Relaxed structures from a DFT study of the reaction Ru(C2H5)Cp(CO)2* → Ru(cyclo[CCHCHCHCH])(C2H5)(CO)2* + H* on Ru(0001) precovered with 5.0 C2H5 per nm²

They can include metastable forms and reference structures, such as a clean host or a free molecule. Learned potentials proposed many of the starting structures, and made any amorphous part.

A slab (C16H40Ru100), relaxed in rev-vdW-DF2 with the first 50 atoms held:
156
Lattice="13.5531 0 0 -6.7765 11.7373 0 0 0 25" pbc="T T F"
Ru 0 1.565 6
Ru 2.711 1.565 6
Ru 5.421 1.565 6
Ru 8.132 1.565 6
Ru 10.842 1.565 6
Ru -1.355 3.912 6
Ru 1.355 3.912 6
Ru 4.066 3.912 6
Ru 6.777 3.912 6
Ru 9.487 3.912 6
Ru -2.711 6.26 6
Ru 0 6.26 6
Ru 2.711 6.26 6
Ru 5.421 6.26 6
Ru 8.132 6.26 6
Ru -4.066 8.607 6
Ru -1.355 8.607 6
Ru 1.355 8.607 6
Ru 4.066 8.607 6
Ru 6.776 8.607 6
Ru -5.421 10.955 6
Ru -2.711 10.955 6
Ru 0 10.955 6
Ru 2.711 10.955 6
Ru 5.421 10.955 6
Ru 1.355 0.782 8.138
Ru 4.066 0.782 8.138
Ru 6.777 0.782 8.138
Ru 9.487 0.782 8.138
Ru 12.198 0.782 8.138
Ru 0 3.13 8.138
Ru 2.711 3.13 8.138
Ru 5.421 3.13 8.138
Ru 8.132 3.13 8.138
Ru 10.843 3.13 8.138
Ru -1.355 5.477 8.138
Ru 1.355 5.477 8.138
Ru 4.066 5.477 8.138
Ru 6.777 5.477 8.138
Ru 9.487 5.477 8.138
Ru -2.711 7.825 8.138
Ru 0 7.825 8.138
Ru 2.711 7.825 8.138
Ru 5.421 7.825 8.138
Ru 8.132 7.825 8.138
Ru -4.066 10.172 8.138
Ru -1.355 10.172 8.138
Ru 1.355 10.172 8.138
Ru 4.066 10.172 8.138
Ru 6.777 10.172 8.138
Ru 5.429 10.98 10.248
Ru -0.001 1.562 10.26
Ru 2.716 1.558 10.273
Ru 5.42 1.566 10.28
Ru 8.132 1.584 10.26
Ru 10.849 1.57 10.285
Ru -1.354 3.923 10.274
Ru 1.357 3.919 10.282
Ru 4.067 3.919 10.268
Ru 6.787 3.902 10.276
Ru 9.481 3.899 10.289
Ru -2.686 6.258 10.258
Ru -0.006 6.276 10.263
Ru 2.711 6.272 10.26
Ru 5.412 6.258 10.271
Ru 8.123 6.275 10.267
Ru -4.08 8.611 10.263
Ru -1.339 8.607 10.276
Ru 1.352 8.591 10.257
Ru 4.05 8.601 10.284
Ru 6.775 8.611 10.268
Ru -5.42 10.949 10.273
Ru 0 10.935 10.281
Ru 2.704 10.937 10.278
Ru -2.709 10.958 10.277
Ru 4.054 0.741 12.333
Ru 6.769 0.749 12.331
Ru 1.394 0.778 12.325
Ru 9.473 0.771 12.318
Ru 0.026 3.093 12.323
Ru 2.684 3.101 12.329
Ru 5.388 3.143 12.348
Ru 1.346 5.475 12.312
Ru 6.789 5.478 12.307
Ru 9.467 5.492 12.297
Ru -2.72 7.849 12.316
Ru 5.441 7.799 12.341
Ru -4.049 10.207 12.326
Ru -1.381 10.174 12.331
Ru 4.093 10.194 12.322
Ru 6.8 10.189 12.345
Ru 12.228 0.734 12.385
Ru 10.885 3.139 12.36
Ru 8.123 3.157 12.416
Ru -1.341 5.391 12.396
Ru 4.06 5.388 12.381
Ru 0.003 7.805 12.427
Ru 2.802 7.79 12.401
Ru 8.207 7.809 12.368
Ru 1.351 10.229 12.378
C -4.194 7.286 14.097
C 5.439 11.127 14.072
C 1.352 11.579 14.075
H 7.212 0.549 14.182
H 9.014 0.596 14.171
C 4.474 4.324 14.248
H 5.65 7.41 14.249
H -3.092 7.635 14.174
H 4.51 10.439 14.197
H 6.318 10.376 14.215
H 5.241 3.457 14.265
H 10.976 3.484 14.263
C -1.809 4.357 14.263
H 9.454 6.171 14.28
H 2.686 3.022 14.532
C 3.377 7.684 14.494
H -0.009 3.097 14.584
C 8.012 3.163 14.589
C 0.167 7.599 14.575
H 7.18 2.476 14.807
H -2.385 5.111 14.825
H 5.028 5.08 14.824
H 7.228 5.226 14.767
H 0.651 6.623 14.77
H 0.928 8.356 14.792
H 8.931 2.667 14.946
H 2.891 6.773 14.867
H 2.826 8.54 14.907
C 4.825 7.756 14.968
C 3.278 3.816 15.055
C -0.63 3.866 15.104
H 2.577 4.63 15.29
H 5.121 8.758 15.301
H -4.834 8.983 15.301
C 12.233 0.196 15.384
H 11.393 0.906 15.415
C 7.796 4.468 15.35
H 0.042 4.696 15.362
C 8.735 7.886 15.37
H -1.539 8.733 15.354
H -0.386 0.77 15.46
H -1.722 6.969 15.501
H 7.701 7.54 15.504
C -0.994 7.792 15.542
C 1.362 10.907 15.458
H 8.75 4.94 15.629
H 0.475 10.274 15.588
H 2.257 10.281 15.588
H 5.016 7.059 15.805
H 3.596 3.342 16.004
H -0.966 3.386 16.043
H 7.229 4.306 16.285
H -4.243 7.602 16.27
H 5.384 11.273 16.268
H 1.363 11.664 16.263
H -0.618 7.832 16.582
